Crystal record: Mg2NiPdO6 (R3)

Mg2NiPdO6 was built from MgNiO3 (R-3; itself a constructed crystal) by replacing 50% of the Ni by Pd in an ordered pattern.

Method
Structure relaxed by r2SCAN in the program VASP. Relaxed separately: the hybrid HSE06 (VASP) and PBEsol (VASP).

Computing times, on virtual CPUs of a shared AMD EPYC server
Method | k-points | One run
r2SCAN (VASP) | 7×7×7 | not given
PBEsol (VASP) | 7×7×7 | not given
TM (VASP) | 7×7×7 | not given
MS2 (GPAW) | 7×7×7 | 10 min on 8 CPUs
DD-r2SCANH (VASP) | 4×4×4 | not given
HSE06 (VASP) | 3×3×3 | not given
RPA@r2SCAN (VASP) | n/a | not given
One run is the wall time to compute the 10-atom cell from scratch, at fixed geometry with those k-points, plus any analysis of its bands, orbitals and charges, which differs between methods. One run of DD-r2SCANH (VASP) leaves out the run for its permittivity. Semilocal runs correct the energies, forces and stresses of HSE06 (VASP) for a coarse k-mesh, and a single run's time leaves them out. The RPA's time for a cell covers about twenty starts of its program, on the primitive cell and several k-meshes, which count as one run.

The properties listed below are for a state with no moment on Ni. The HSE06 k-mesh is coarse, which can put its gap about 0.05 eV off.

Structure
Trigonal, R3 (No. 146, hexagonal axes), with a = 5.018 Å, c = 13.593 Å
O 9b (0.0298, 0.3286, 0.2536), 9b (0.6621, 0.0387, 0.0789)
Mg 3a (0, 0, 0.1403), 3a (0, 0, 0.8601)
Pd 3a (0, 0, 0.3421)
Ni 3a (0, 0, 0.6599)

Properties
Property | Method and value
Band gap (eV) | r2SCAN gives 1.43, HSE06 gives 2.84, PBEsol gives 1.07
Formation energy (eV/atom) | r2SCAN gives −1.657, HSE06 gives −1.460, PBEsol gives −1.517
Volume per atom (Å³) | r2SCAN gives 9.88, HSE06 gives 9.81, PBEsol gives 9.88
Bulk modulus (GPa) | r2SCAN gives 181, PBEsol gives 173
Harmonic-mean hole mass (m_e) | r2SCAN gives 4.07, HSE06 gives 4.03, PBEsol gives 3.87
Shear modulus (GPa) | r2SCAN gives 90, PBEsol gives 81

In r2SCAN the gap is indirect; the valence edge is mainly O p and Pd d; the conduction edge is mainly Ni d and O p. The machine-learned potential MACE-MPA-0 disagrees on the shear modulus, giving 55 GPa.

Stability
At 0 K, PBEsol finds no imaginary vibration at the zone centre. Its r2SCAN energy of mixing from MgNiO3 and MgPdO3 in the R-3 structure is +8 meV/atom. The RPA's numerical error is about 5 meV per atom in a crystal with a clear gap and 15 in one without, or at times three times that, so it doesn't resolve smaller differences. Its formation energies count from magnetic elements whose own energies can be 0.1 to 0.2 eV per atom off. In RPA@r2SCAN (VASP), at the r2SCAN geometry, this crystal's formation energy from the elements is −1.565 eV/atom, and its energy of mixing from MgNiO3 and MgPdO3 in the R-3 structure is 7.9 meV/atom.